Relaxed surfaces of SiO2 (Cc)

Miller indices refer to the conventional cell with roughly a = 18.5 Å, b = 5.0 Å, c = 23.8 Å, beta = 105.8°. A slab's termination, or an adsorbate's site, needn't be the most stable one. Unless it was free, the lattice is the bulk crystal's, which may come from another functional.

A (10-2) slab (96 O and 48 Si atoms), relaxed in r2SCAN with the first 54 atoms held:
144
Lattice="5.0126 0 0 0 38.2049 0 0 0 24.7128" pbc="T T F"
Si 2.745 10.482 10.766
Si 2.268 29.584 10.766
O 2.51 18.279 10.933
O 2.503 37.382 10.933
Si 2.82 7.402 11.035
Si 2.192 26.504 11.035
O 4.957 2.026 11.24
O 0.056 21.128 11.24
O 2.516 8.966 11.27
O 2.497 28.068 11.27
Si 4.72 15.283 11.38
Si 0.293 34.386 11.38
O 4.339 7.089 11.479
O 3.185 15.769 11.479
O 0.674 26.192 11.479
O 1.828 34.872 11.479
O 0.678 16.543 11.66
O 4.334 35.645 11.66
O 0.051 4.574 11.854
O 1.83 6.509 11.942
Si 2.212 16.998 11.864
O 4.962 23.677 11.854
O 3.182 25.612 11.942
Si 2.801 36.101 11.864
O 2.444 11.489 11.986
O 2.569 30.592 11.986
Si 0.311 6.104 12.291
Si 4.701 25.207 12.291
Si 4.741 3.097 12.422
O 5.006 14.112 12.445
Si 0.272 22.2 12.422
O 0.007 33.214 12.445
O 3.211 3.063 12.932
O 1.801 22.165 12.932
O 2.447 17.384 13.406
O 2.565 36.486 13.406
O 0.707 2.718 13.647
Si 2.309 11.694 13.581
O 4.306 21.82 13.647
Si 2.703 30.797 13.581
O 0.082 6.23 13.888
Si 4.82 13.406 13.877
O 4.931 25.333 13.888
Si 0.193 32.508 13.877
Si 2.239 2.396 14.036
O 0.809 12.142 13.966
Si 2.774 21.499 14.036
O 4.204 31.245 13.966
O 2.5 0.81 14.058
O 3.312 12.866 14.06
O 2.513 19.912 14.058
O 1.701 31.969 14.06
O 2.661 10.316 14.325
O 2.351 29.418 14.325
O 4.519 15.152 7.442
O 0.494 34.254 7.442
O 3.412 5.07 7.667
O 4.822 10.35 7.654
O 1.601 24.172 7.667
O 0.191 29.453 7.654
Si 0.528 14.288 8.44
Si 4.485 33.391 8.44
O 2.037 14.9 8.502
Si 3.418 15.732 8.511
O 2.976 34.003 8.502
Si 1.594 34.834 8.511
O 3.105 17.3 8.629
O 1.908 36.402 8.629
O 4.812 2.75 8.656
Si 4.445 4.325 8.731
O 0.358 12.772 8.661
O 0.2 21.852 8.656
Si 0.567 23.428 8.731
O 4.655 31.874 8.661
O 0.845 5.104 8.778
O 4.168 24.206 8.778
Si 2.4 5.477 8.929
Si 2.612 24.58 8.929
Si 0.241 11.05 8.968
Si 4.772 30.152 8.968
O 3.262 0.771 9.188
O 1.75 19.873 9.188
O 0.707 0.36 9.352
O 4.305 19.462 9.352
O 2.551 6.986 9.478
Si 2.888 18.765 9.473
O 2.462 26.089 9.478
Si 2.125 37.867 9.473
O 1.724 10.802 9.569
O 3.288 29.904 9.569
Si 4.648 1.519 9.691
O 4.625 15.053 9.719
Si 0.365 20.621 9.691
O 0.388 34.155 9.719
O 3.304 4.497 9.93
O 1.709 23.599 9.93
O 4.24 10.853 10.253
O 0.773 29.955 10.253
Si 2.834 18.417 14.603
Si 2.178 37.52 14.603
O 3.371 7.832 14.941
O 0.089 14.589 14.949
O 4.406 18.284 14.882
O 1.642 26.935 14.941
O 4.924 33.692 14.949
O 0.607 37.386 14.882
O 0.911 8.529 15.043
O 4.101 27.632 15.043
Si 4.879 7.345 15.05
Si 0.134 26.447 15.05
Si 2.415 9.115 15.404
Si 2.598 28.217 15.404
O 2.52 3.083 15.473
O 2.493 22.185 15.473
O 1.879 18.045 15.826
O 3.133 37.147 15.826
Si 0.301 18.174 16.27
Si 4.712 37.277 16.27
O 0.116 6.375 16.42
O 4.896 25.477 16.42
Si 0.192 15.087 16.509
Si 4.821 34.19 16.509
O 4.914 16.635 16.756
O 0.099 35.737 16.756
O 2.701 9.365 16.931
O 2.245 12.109 16.878
O 2.311 28.467 16.931
O 2.767 31.212 16.878
Si 0.411 4.959 16.986
O 1.7 14.794 17.035
Si 4.602 24.061 16.986
O 3.313 33.896 17.035
Si 2.814 3.158 17.063
Si 2.695 13.539 17.084
Si 2.199 22.261 17.063
Si 2.317 32.642 17.084
O 4.947 0.318 17.207
O 4.301 3.897 17.205
O 0.066 19.421 17.207
O 0.711 22.999 17.205
O 4.16 14.135 17.324
O 0.852 33.238 17.324
O 1.83 4.498 17.481
O 3.182 23.601 17.481

A (10-2) slab (96 O and 48 Si atoms), relaxed in r2SCAN with the first 52 atoms held:
144
Lattice="5.0126 0 0 0 38.2049 0 0 0 24.7402" pbc="T T F"
Si 2.746 18.417 10.425
Si 2.267 37.519 10.425
O 3.295 7.831 10.74
O 1.717 26.933 10.74
O 0.79 8.571 10.759
O 4.223 27.674 10.759
Si 4.81 7.303 10.886
O 0.12 14.484 10.856
O 4.272 18.244 10.917
Si 0.202 26.406 10.886
O 4.893 33.587 10.856
O 0.741 37.347 10.917
Si 2.298 9.052 11.071
Si 2.715 28.155 11.071
O 2.535 3.02 11.301
O 2.478 22.123 11.301
O 1.765 18.099 11.668
O 3.248 37.202 11.668
Si 0.239 17.902 12.152
Si 4.774 37.004 12.152
O 5.009 6.597 12.319
O 0.004 25.699 12.319
Si 0.314 14.821 12.422
Si 4.699 33.924 12.422
O 2.45 9.445 12.626
O 2.562 28.548 12.626
O 0.009 16.386 12.656
O 5.003 35.488 12.656
Si 2.799 3.601 12.767
Si 2.214 22.703 12.767
O 4.334 4.087 12.865
O 1.832 14.509 12.865
O 0.679 23.189 12.865
O 3.18 33.612 12.865
O 1.828 4.86 13.047
O 3.185 23.963 13.047
Si 0.294 5.316 13.25
O 2.557 11.994 13.24
Si 4.718 24.418 13.25
O 2.456 31.096 13.24
O 4.337 13.929 13.328
O 0.676 33.032 13.328
O 4.95 18.909 13.372
O 0.063 38.012 13.372
Si 2.818 13.524 13.677
Si 2.195 32.627 13.677
O 2.513 2.429 13.831
Si 2.235 10.517 13.808
O 2.499 21.531 13.831
Si 2.778 29.62 13.808
O 0.705 10.483 14.319
O 4.308 29.585 14.319
O 3.034 16.002 7.122
O 1.979 35.105 7.122
O 4.877 1.688 7.24
O 0.135 20.791 7.24
O 4.268 6.953 7.433
O 0.745 26.055 7.433
Si 2.778 7.522 7.549
O 2.31 8.959 7.492
O 0.557 16.613 7.537
Si 2.235 26.625 7.549
O 2.702 28.061 7.492
O 4.455 35.716 7.537
Si 2.068 17.309 7.621
Si 2.944 36.412 7.621
O 0.01 4.408 7.727
Si 4.425 15.561 7.711
O 5.002 23.511 7.727
Si 0.587 34.663 7.711
O 1.801 6.273 7.784
O 3.211 25.376 7.784
O 2.757 11.866 7.858
O 2.256 30.968 7.858
Si 4.673 2.885 8.242
Si 0.267 5.91 8.172
Si 0.339 21.987 8.242
Si 4.746 25.013 8.172
O 4.682 14.19 8.375
O 0.33 33.293 8.375
O 3.131 3.062 8.774
O 1.882 22.164 8.774
O 2.472 17.364 9.209
O 2.541 36.467 9.209
Si 2.336 11.711 9.368
Si 2.677 30.814 9.368
O 0.609 2.691 9.596
O 4.404 21.794 9.596
O 0.783 12.15 9.717
O 4.23 31.252 9.717
Si 2.163 2.393 9.846
O 0.08 6.159 9.781
Si 4.723 13.313 9.813
Si 2.85 21.495 9.846
O 4.932 25.261 9.781
Si 0.289 32.415 9.813
O 2.488 0.803 9.91
O 2.524 19.905 9.91
O 2.609 10.317 10.152
O 3.25 12.837 10.197
O 2.404 29.419 10.152
O 1.763 31.939 10.197
O 3.301 16.266 14.746
O 1.712 35.368 14.746
O 4.695 5.617 14.802
O 0.317 24.719 14.802
Si 0.354 0.219 14.968
O 3.273 9.989 14.954
Si 4.658 19.322 14.968
O 1.739 29.091 14.954
Si 2.881 2.037 15.312
O 2.533 13.793 15.268
Si 2.131 21.139 15.312
O 2.479 32.895 15.268
O 4.308 1.358 15.435
O 0.705 20.46 15.435
O 0.247 8.109 15.548
Si 4.802 9.847 15.533
O 4.766 27.211 15.548
Si 0.211 28.95 15.533
O 1.732 0.932 15.576
O 3.281 20.035 15.576
Si 2.396 15.32 15.783
Si 2.617 34.423 15.783
O 0.841 15.696 15.92
Si 4.442 16.475 15.929
O 4.836 18.043 15.933
O 4.172 34.799 15.92
Si 0.57 35.578 15.929
O 0.177 37.145 15.933
O 2.019 6.026 15.994
Si 0.487 6.637 15.992
O 2.993 25.128 15.994
Si 4.525 25.74 15.992
O 3.075 3.578 16.059
Si 3.393 5.158 16.062
O 1.937 22.68 16.059
Si 1.619 24.26 16.062
O 0.027 10.319 16.99
O 3.411 15.772 17.027
O 4.985 29.422 16.99
O 1.602 34.874 17.027
O 4.468 5.878 17.067
O 0.544 24.981 17.067

A (001) slab (48 O and 24 Si atoms), relaxed in r2SCAN with the first 46 atoms held:
72
Lattice="5.0126 0 0 -2.5063 9.2729 0 0 0 36.3068" pbc="T T F"
Si 0.311 0.788 11.212
O 0.79 4.347 11.847
Si 2.298 4.919 11.809
O 2.557 8.574 11.78
O 3.295 3.743 12.276
O 0.082 1.846 12.414
Si -0.202 3.409 12.71
O 2.45 6.167 12.818
Si 2.235 7.733 13.12
O 0.705 8.011 13.549
O -0.004 3.702 14.28
O -1.8 8.164 14.328
Si -0.267 8.14 14.832
O 2.535 0.231 15.611
Si 0.294 3.236 15.793
O -0.007 6.884 15.801
O 1.828 2.75 15.904
O 4.334 2.022 16.222
Si 2.799 1.574 16.435
O 0.059 4.47 16.796
Si -0.239 6.013 17.132
O 3.247 6.17 17.63
O 2.513 1.275 17.99
O 0.741 6.504 18.317
Si 2.268 6.636 18.823
O 2.569 8.174 19.195
Si 2.699 1.569 19.559
O 2.386 3.124 19.836
O 4.207 1.247 20.029
O 2.497 5.725 20.136
Si 0.197 0.022 20.349
O 1.697 0.611 20.388
Si 2.192 4.333 20.886
O 0.674 4.349 21.428
O 2.351 8.638 21.771
O 3.182 4.163 22.146
Si -0.311 4.048 22.669
O -0.051 2.562 23.237
O -0.79 7.608 23.304
Si 2.715 8.18 23.266
O 1.717 7.003 23.734
O -0.082 5.106 23.871
Si 0.202 6.669 24.167
O 0.056 0.154 24.275
Si 0.272 1.72 24.577
O 1.801 1.999 25.006
O -0.452 3.055 6.856
Si 3.317 3.404 7.644
O 2.649 4.857 7.735
Si -0.216 7.555 8.026
O 0.178 9.07 8.405
O 2.524 2.429 8.641
O -1.719 7.267 8.582
O 0.796 6.484 8.731
Si 2.33 5.992 8.848
Si 2.833 1.038 9.424
O 4.341 1.102 9.975
O 2.63 5.369 10.296
O 1.824 0.896 10.666
O -0.024 6.961 25.729
O 4.299 2.16 25.765
Si 2.776 2.129 26.295
O 2.481 3.448 27.118
O 2.54 0.805 27.207
Si -0.32 6.422 27.236
O 3.154 5.978 27.344
O 0.659 5.202 27.578
Si 2.189 4.801 27.958
Si 0.811 9.046 28.143
O 0.005 7.678 28.214
O 4.697 0.031 28.733
O 2.432 4.611 29.522

A (10-1) slab (96 O and 48 Si atoms), relaxed in r2SCAN with the first 72 atoms held:
144
Lattice="5.0126 0 0 0 25.8777 0 0 0 30.1971" pbc="T T F"
O 2.565 0.905 11.22
O 4.954 13.844 11.22
O 2.626 10.527 11.441
O 4.893 23.466 11.441
Si 4.741 5.677 12.401
Si 2.778 18.616 12.401
O 0.051 7.254 12.523
O 2.456 20.193 12.523
Si 2.267 1.324 12.742
Si 0.239 14.263 12.742
O 3.211 5.426 12.847
O 4.308 18.365 12.847
O 2.5 2.908 12.895
O 0.007 15.847 12.895
Si 2.82 10.159 12.999
Si 4.699 23.098 12.999
O 0.741 0.957 13.113
O 1.765 13.896 13.113
O 0.707 4.807 13.344
O 4.339 9.686 13.265
O 1.8 17.746 13.344
O 3.18 22.625 13.265
O 1.83 8.964 13.434
O 0.676 21.903 13.434
Si 2.239 4.35 13.557
Si 0.311 8.448 13.575
Si 0.267 17.289 13.557
Si 2.195 21.387 13.575
O 3.248 0.503 13.727
O 4.271 13.442 13.727
O 2.516 11.47 13.883
O 5.003 24.409 13.883
Si 4.774 0.117 14.08
Si 2.745 13.056 14.08
O 2.535 4.294 15.126
O 0.082 7.875 15.071
O 4.984 17.233 15.126
O 2.425 20.814 15.071
O 0.063 0.502 15.615
O 2.444 13.441 15.615
Si 4.81 8.339 16.592
Si 2.709 21.278 16.592
Si 2.799 4.188 16.699
O 3.295 8.878 16.687
Si 4.72 17.127 16.699
O 4.224 21.817 16.687
O 4.334 4.585 16.996
O 0.79 9.539 17.022
O 3.185 17.523 16.996
O 1.717 22.478 17.022
Si 0.197 0.002 17.143
Si 2.309 12.94 17.143
O 2.513 2.672 17.156
O 2.661 11.376 17.222
O 5.006 15.611 17.156
O 4.857 24.315 17.222
O 1.828 5.205 17.493
Si 2.298 9.839 17.511
O 0.678 18.144 17.493
Si 0.209 22.778 17.511
O 5.009 7.086 17.582
O 2.51 20.024 17.582
O 1.697 0.241 17.683
O 0.809 13.179 17.683
Si 0.294 5.529 17.872
Si 2.212 18.468 17.872
O 4.207 0.854 18.079
Si 2.699 1.42 18.146
O 3.312 13.793 18.079
Si 4.82 14.358 18.146
O 2.45 9.525 19.084
O 0.056 22.464 19.084
O 0.061 9.171 7.306
O 2.446 22.11 7.306
O 2.737 2.522 8.128
O 4.782 15.46 8.128
O 0.93 4.575 8.526
O 1.576 17.514 8.526
O 3.419 5.161 8.725
O 4.1 18.1 8.725
Si 2.375 3.932 8.838
Si 4.904 8.66 8.803
Si 0.131 16.871 8.838
Si 2.615 21.599 8.803
O 1.842 0.381 8.971
O 0.193 7.086 8.997
O 0.664 13.32 8.971
O 2.314 20.025 8.997
O 2.587 11.448 9.061
O 4.932 24.387 9.061
Si 0.354 0.012 9.178
Si 2.153 12.951 9.178
Si 4.886 5.534 9.268
Si 2.633 18.473 9.268
O 3.415 8.944 9.421
O 4.104 21.883 9.421
O 4.363 1.143 9.5
O 3.156 14.082 9.5
Si 2.761 1.657 9.676
Si 4.758 14.596 9.676
O 0.881 9.51 9.804
O 1.626 22.449 9.804
Si 2.381 10.044 9.915
Si 0.126 22.983 9.915
O 2.415 3.185 10.308
O 0.092 16.124 10.308
O 4.966 5.264 10.869
O 2.553 18.203 10.869
O 0.068 5.272 19.452
O 2.439 18.211 19.452
O 2.4 1.788 19.705
O 0.107 14.727 19.705
Si 2.077 9.322 20.623
Si 0.429 22.261 20.623
O 0.53 9.004 20.753
O 1.977 21.943 20.753
Si 4.795 5.298 21.032
Si 2.724 18.237 21.032
Si 2.292 1.234 21.193
O 3.276 4.732 21.242
O 2.344 10.901 21.243
Si 0.215 14.172 21.193
O 4.243 17.671 21.242
O 0.163 23.84 21.243
O 3.082 8.34 21.343
O 4.437 21.279 21.343
O 0.803 0.589 21.437
Si 2.75 12.368 21.361
O 4.233 12.87 21.401
O 1.704 13.528 21.437
Si 4.769 25.307 21.361
O 3.286 25.809 21.401
O 0.743 4.147 21.714
O 1.763 17.086 21.714
O 5.012 6.679 21.769
O 2.507 19.618 21.769
Si 4.627 8.288 21.964
Si 2.892 21.227 21.964
O 2.579 2.367 22.273
Si 2.259 4.002 22.251
O 4.94 15.306 22.273
Si 0.248 16.941 22.251
O 4.836 8.963 23.33
O 2.683 21.902 23.33

A (100) slab (96 O and 48 Si atoms), relaxed in r2SCAN with the first 74 atoms held:
144
Lattice="5.0126 0 0 0 23.824 0 0 0 31.4839" pbc="T T F"
O 4.337 6.496 11.298
O 0.676 18.408 11.298
O 4.334 0.975 11.647
O 0.678 12.887 11.647
O 2.588 4.579 11.734
O 1.832 7.136 11.674
O 2.425 16.491 11.734
O 3.18 19.048 11.674
Si 0.314 7.661 11.807
Si 4.699 19.573 11.807
Si 2.801 0.948 12.146
Si 2.212 12.86 12.146
O 2.503 2.276 13.008
O 2.51 14.188 13.008
O 2.447 11.558 13.058
O 2.565 23.47 13.058
Si 2.304 3.866 13.156
Si 2.709 15.778 13.156
O 0.009 8.002 13.351
O 5.003 19.914 13.351
O 0.789 4.192 13.596
O 4.224 16.104 13.596
O 3.296 4.439 14.294
O 1.717 16.351 14.294
Si 2.746 10.812 14.45
Si 2.267 22.724 14.45
O 4.272 10.291 14.465
O 0.741 22.203 14.465
Si 0.239 9.015 14.586
O 1.765 9.538 14.598
Si 4.774 20.927 14.586
O 3.248 21.45 14.598
Si 4.804 4.32 14.855
Si 0.209 16.232 14.855
O 0.155 5.632 15.705
O 2.513 11.854 15.652
O 4.857 17.544 15.705
O 2.5 23.766 15.652
O 4.957 3.008 15.779
O 0.056 14.92 15.779
O 4.95 8.236 15.964
O 0.063 20.148 15.964
Si 4.816 6.82 16.726
Si 0.197 18.732 16.726
Si 2.239 0.531 17.125
Si 2.774 12.443 17.125
Si 4.741 2.289 17.202
Si 0.272 14.201 17.202
O 0.707 1.009 17.286
O 3.315 6.621 17.282
O 4.306 12.921 17.286
O 1.697 18.533 17.282
O 3.211 1.799 17.353
O 1.801 13.711 17.353
O 0.805 6.793 17.992
O 4.207 18.705 17.992
O 2.478 11.32 18.224
O 2.535 23.232 18.224
O 0.051 3.347 18.378
Si 2.313 7.156 18.43
O 4.962 15.259 18.378
Si 2.699 19.068 18.43
O 2.499 8.746 18.577
O 2.513 20.658 18.577
Si 2.214 10.16 19.29
Si 2.799 22.072 19.29
O 0.679 10.242 19.779
O 4.334 22.154 19.779
O 2.626 6.464 19.85
O 2.386 18.376 19.85
Si 0.311 3.486 19.964
Si 4.701 15.398 19.964
O 1.83 3.958 20.217
O 3.182 15.87 20.217
O 2.618 5.832 6.775
O 2.712 10.712 6.834
O 2.395 17.744 6.775
O 2.301 22.624 6.834
Si 2.355 9.709 7.901
Si 2.657 21.621 7.901
Si 2.339 5.077 8.056
Si 2.673 16.989 8.056
O 0.821 4.342 8.267
O 4.192 16.254 8.267
O 3.232 3.634 8.381
O 0.912 9.192 8.377
O 1.78 15.546 8.381
O 4.101 21.104 8.377
Si 4.734 3.318 8.59
Si 0.278 15.23 8.59
O 3.372 9.211 9.057
O 1.64 21.123 9.057
O 0.047 1.948 9.286
O 4.966 13.86 9.286
O 2.514 5.87 9.48
Si 4.861 9.66 9.492
O 2.498 17.782 9.48
Si 0.151 21.572 9.492
O 4.988 11.269 9.657
O 0.025 23.181 9.657
Si 0.299 0.755 10.376
Si 4.714 12.667 10.376
O 1.831 0.877 10.854
O 0.145 9.012 10.936
O 3.182 12.789 10.854
O 4.868 20.924 10.936
Si 2.809 6.029 11.026
Si 2.204 17.941 11.026
O 4.327 4.589 20.618
O 3.2 10.292 20.563
O 0.685 16.501 20.618
O 1.812 22.204 20.563
O 0.083 2.06 20.687
Si 2.815 5.129 20.699
O 4.93 13.972 20.687
Si 2.198 17.041 20.699
Si 4.735 10.263 21.095
Si 0.278 22.175 21.095
O 4.975 11.643 21.909
O 0.038 23.555 21.909
O 0.047 8.955 21.966
O 4.965 20.867 21.966
Si 4.883 1.297 22.108
Si 0.129 13.209 22.108
O 2.36 5.574 22.193
O 2.653 17.486 22.193
O 3.38 1.601 22.638
O 1.632 13.513 22.638
O 0.9 1.929 23.192
Si 2.672 6.721 23.231
O 4.112 13.841 23.192
Si 2.341 18.633 23.231
Si 2.36 2.508 23.471
O 4.173 7.029 23.457
Si 2.652 14.42 23.471
O 0.84 18.941 23.457
Si 0.069 8.48 23.568
Si 4.944 20.392 23.568
O 1.559 7.679 23.7
O 3.454 19.591 23.7
O 2.697 3.774 24.23
O 2.316 15.686 24.23
O 4.685 9.506 24.61
O 0.328 21.418 24.61

A (201) slab (96 O and 48 Si atoms), relaxed in r2SCAN with the first 70 atoms held:
144
Lattice="5.0126 0 0 2.5063 27.8299 0 0 0 29.5376" pbc="T T F"
O 2.516 8.202 11.225
O 3.185 13.375 11.177
O 4.207 22.115 11.416
Si 2.298 4.231 11.469
Si 4.718 13.19 11.64
O 2.45 2.693 11.924
Si 2.699 22.319 11.947
O 4.954 11.664 12.086
Si 4.701 18.351 12.224
O 4.931 16.761 12.413
Si 7.252 27.745 12.406
O 3.182 18.717 12.615
O 2.513 23.778 12.596
O 3.213 0.316 12.711
O 2.661 5.203 12.695
Si 2.745 8.766 12.72
O 4.271 9.258 12.898
O 5.016 14.171 12.883
O 0.705 1.044 13.028
Si 2.235 1.555 13.042
O 1.765 10.013 13.013
O 2.386 21.208 13.071
O 2.535 26.33 13.086
Si 5.252 10.511 13.166
O 5.687 19.202 13.176
Si 5.215 15.631 13.532
Si 2.192 19.658 13.47
Si 2.799 24.889 13.725
O 2.444 7.586 13.775
Si 2.309 6.001 14.043
O 1.717 15.798 14.053
O 4.334 24.81 14.214
O 2.557 2.181 14.495
O 0.809 5.634 14.506
O 5.019 11.113 14.639
O 4.223 15.808 14.794
O 2.497 19.485 15.043
O 6.841 24.659 14.994
O 3.312 5.569 15.233
Si 2.715 15.515 15.287
Si 5.307 24.474 15.458
O 2.562 13.977 15.742
Si 4.82 5.773 15.765
O 5.071 22.948 15.904
Si 2.818 1.805 16.041
O 2.588 0.215 16.231
Si 5.28 11.199 16.223
O 4.337 2.171 16.432
O 5.006 7.232 16.413
O 1.8 11.6 16.529
O 2.351 16.486 16.513
Si 2.268 20.049 16.537
O 5.754 20.541 16.715
O 5.009 25.455 16.7
O 4.308 12.327 16.845
O 3.247 21.297 16.831
O 5.133 4.662 16.889
O 4.984 9.783 16.904
Si 2.778 12.839 16.86
O 1.832 2.656 16.993
Si 4.773 21.795 16.984
Si 0.314 3.111 17.288
Si 4.81 26.914 17.349
Si 4.72 8.342 17.542
O 2.569 18.87 17.593
Si 2.703 17.284 17.861
O 3.295 27.082 17.871
O 3.185 8.263 18.031
O 2.456 13.465 18.312
O 4.204 16.917 18.324
O 5.056 7.445 6.846
O 1.952 21.107 7.101
O 2.24 1.952 7.696
O 5.407 10.763 7.859
Si 5.773 20.68 7.924
O 5.248 19.174 8.111
O 0.088 0.365 8.276
Si 0.851 1.795 8.275
Si 5.335 6.987 8.329
O 5.112 5.37 8.545
Si 1.754 10.856 8.516
Si 2.804 16.361 8.616
O 1.844 7.242 8.866
O 2.427 12.283 8.884
O 4.333 16.813 8.885
O 4.909 21.614 8.906
Si 4.703 25.327 8.884
O 5.002 2.805 9.138
O 2.556 14.882 9.124
O 3.161 25.745 9.125
O 2.683 9.748 9.152
O 5.693 26.566 9.194
O 1.823 17.451 9.32
Si 5.324 18.029 9.251
Si 7.231 27.062 9.337
O 4.377 7.732 9.447
Si 2.859 8.194 9.639
Si 4.813 4.334 9.705
Si 2.208 13.494 9.899
O 5.048 24.083 9.873
O 3.304 4.472 10.247
Si 5.207 22.517 10.212
O 5.695 13.584 10.41
O 4.964 18.716 10.668
O 6.709 22.18 10.693
O 7.492 27.625 10.821
O 0.784 4.487 10.989
O 4.919 22.402 18.502
O 5.789 27.045 18.634
O 5.695 8.148 18.803
O 5.021 2.891 18.855
O 1.7 16.855 19.038
Si 7.315 27.023 19.117
Si 2.208 7.977 19.301
Si 5.209 16.994 19.594
O 2.394 6.487 19.825
O 2.528 25.497 19.79
Si 2.131 13.213 19.887
O 2.316 20.416 19.908
O 2.266 11.609 20.126
O 5.63 13.675 20.127
Si 4.69 22.434 20.086
O 0.169 0.243 20.234
O 5.159 18.569 20.187
Si 5.279 3.657 20.288
Si 5.95 19.911 20.305
Si 7.154 24.107 20.32
O 1.817 4.012 20.398
O 4.286 4.879 20.448
O 2.549 9.057 20.454
O 3.253 23.049 20.537
O 5.692 23.658 20.607
Si 3.172 10.482 20.807
O 3.142 14.066 20.784
O 4.82 16.054 20.784
Si 2.756 5.306 20.883
O 4.946 21.075 20.861
Si 4.668 14.436 21.212
Si 4.337 1.034 21.395
O 4.861 2.512 21.422
O 4.5 10.731 21.495
O 3.245 0.259 22.104
O 2.565 5.628 22.405
O 5.032 14.256 22.73

A (101) slab (96 O and 48 Si atoms), relaxed in r2SCAN with the first 52 atoms held:
144
Lattice="5.0126 0 0 0 33.9618 0 0 0 26.1084" pbc="T T F"
O 2.351 12.932 10.793
O 0.155 29.913 10.793
O 0.678 4.255 11.15
O 1.828 21.236 11.15
Si 2.212 3.971 11.56
Si 2.268 16.398 11.618
Si 0.294 20.952 11.56
Si 0.239 33.379 11.618
O 2.447 2.384 11.652
O 0.059 19.364 11.652
O 2.456 9.583 11.867
O 0.741 16.837 11.902
O 0.051 26.564 11.867
O 1.765 33.818 11.902
O 4.272 0.566 12.184
O 3.247 17.547 12.184
Si 2.703 13.406 12.286
Si 4.816 30.387 12.286
Si 2.746 1.018 12.445
O 2.569 15.012 12.381
Si 4.773 17.999 12.445
O 4.95 31.992 12.381
O 4.204 12.945 12.654
O 3.315 29.926 12.654
O 2.51 4.648 12.992
O 5.009 21.629 12.992
O 2.425 7.277 13.116
O 0.082 24.258 13.116
Si 2.195 8.869 13.29
O 1.701 12.718 13.348
Si 0.311 25.85 13.29
O 0.805 29.699 13.348
O 0.676 9.137 13.753
O 1.83 26.118 13.753
Si 0.193 12.797 13.912
Si 2.313 29.778 13.912
O 2.513 1.273 14.015
Si 2.709 5.924 13.952
O 5.006 18.254 14.015
Si 4.81 22.905 13.952
O 3.18 9.484 14.408
O 4.339 26.465 14.408
O 4.224 5.97 14.498
O 3.295 22.95 14.498
Si 4.699 9.862 14.798
O 4.893 11.462 14.757
Si 2.82 26.843 14.798
O 2.626 28.443 14.757
O 0.007 14.073 14.872
O 2.499 31.054 14.872
O 1.717 5.813 15.222
O 0.79 22.794 15.222
O 4.793 13.986 6.662
Si 4.453 15.635 6.725
O 2.726 30.967 6.662
Si 3.066 32.616 6.725
O 3.416 1.682 7.384
O 4.103 18.663 7.384
O 2.994 15.716 7.48
O 4.525 32.697 7.48
O 4.883 8.15 7.661
O 2.636 25.131 7.661
Si 4.683 2.083 8.128
Si 0.381 13.651 8.135
Si 2.836 19.064 8.128
Si 2.125 30.632 8.135
O 1.782 12.892 8.272
O 0.724 29.872 8.272
O 0.788 0.933 8.411
O 0.589 15.376 8.442
O 1.719 17.914 8.411
O 1.917 32.357 8.442
Si 1.979 16.31 8.578
Si 0.528 33.291 8.578
O 0.002 3.495 8.77
O 2.504 20.476 8.77
O 4.293 12.932 9.051
O 3.226 29.913 9.051
Si 0.178 7.768 9.172
Si 2.329 24.749 9.172
O 0.081 6.133 9.391
Si 2.824 12.298 9.399
O 2.426 23.114 9.391
Si 4.695 29.279 9.399
O 2.819 10.698 9.492
O 4.7 27.679 9.492
O 1.642 8.279 9.67
O 0.864 25.26 9.67
Si 4.738 4.672 9.917
Si 2.781 21.652 9.917
O 2.553 16.101 10.052
O 4.966 33.082 10.052
O 4.165 8.503 10.213
O 3.354 25.484 10.213
Si 2.749 9.258 10.295
Si 4.77 26.239 10.295
O 3.201 4.552 10.405
O 4.318 21.532 10.405
Si 2.78 1.019 15.598
Si 4.739 18 15.598
Si 0.207 5.433 15.652
Si 2.299 22.414 15.652
O 0.031 3.857 15.825
O 2.476 20.837 15.825
O 4.312 1.363 15.94
O 4.984 16.444 15.937
O 3.207 18.344 15.94
O 2.535 33.425 15.937
O 4.961 9.353 16.306
Si 0.192 14.897 16.25
O 2.558 26.334 16.306
Si 2.315 31.878 16.25
O 1.783 1.973 16.412
O 0.723 18.954 16.412
O 2.494 12.168 16.585
O 0.013 29.149 16.585
Si 0.258 2.468 16.658
Si 2.248 19.449 16.658
O 1.657 14.711 16.899
O 0.85 31.692 16.899
O 4.91 6.241 17.032
O 2.609 23.222 17.032
O 4.156 14.293 17.317
O 3.363 31.274 17.317
Si 2.712 13.611 17.398
Si 4.807 30.592 17.398
Si 4.762 9.675 17.878
Si 2.757 26.656 17.878
Si 2.253 11.407 18.044
Si 0.254 28.388 18.044
O 4.944 2.68 18.206
O 2.575 19.661 18.206
Si 0.697 6.874 18.26
O 3.282 10.184 18.254
O 0.781 10.832 18.31
Si 1.809 23.855 18.26
O 4.237 27.165 18.254
O 1.725 27.812 18.31
O 0.055 8.287 18.656
O 2.451 25.268 18.656
O 2.488 12.834 18.843
O 0.018 29.815 18.843
O 1.981 6.328 18.863
O 0.525 23.309 18.863
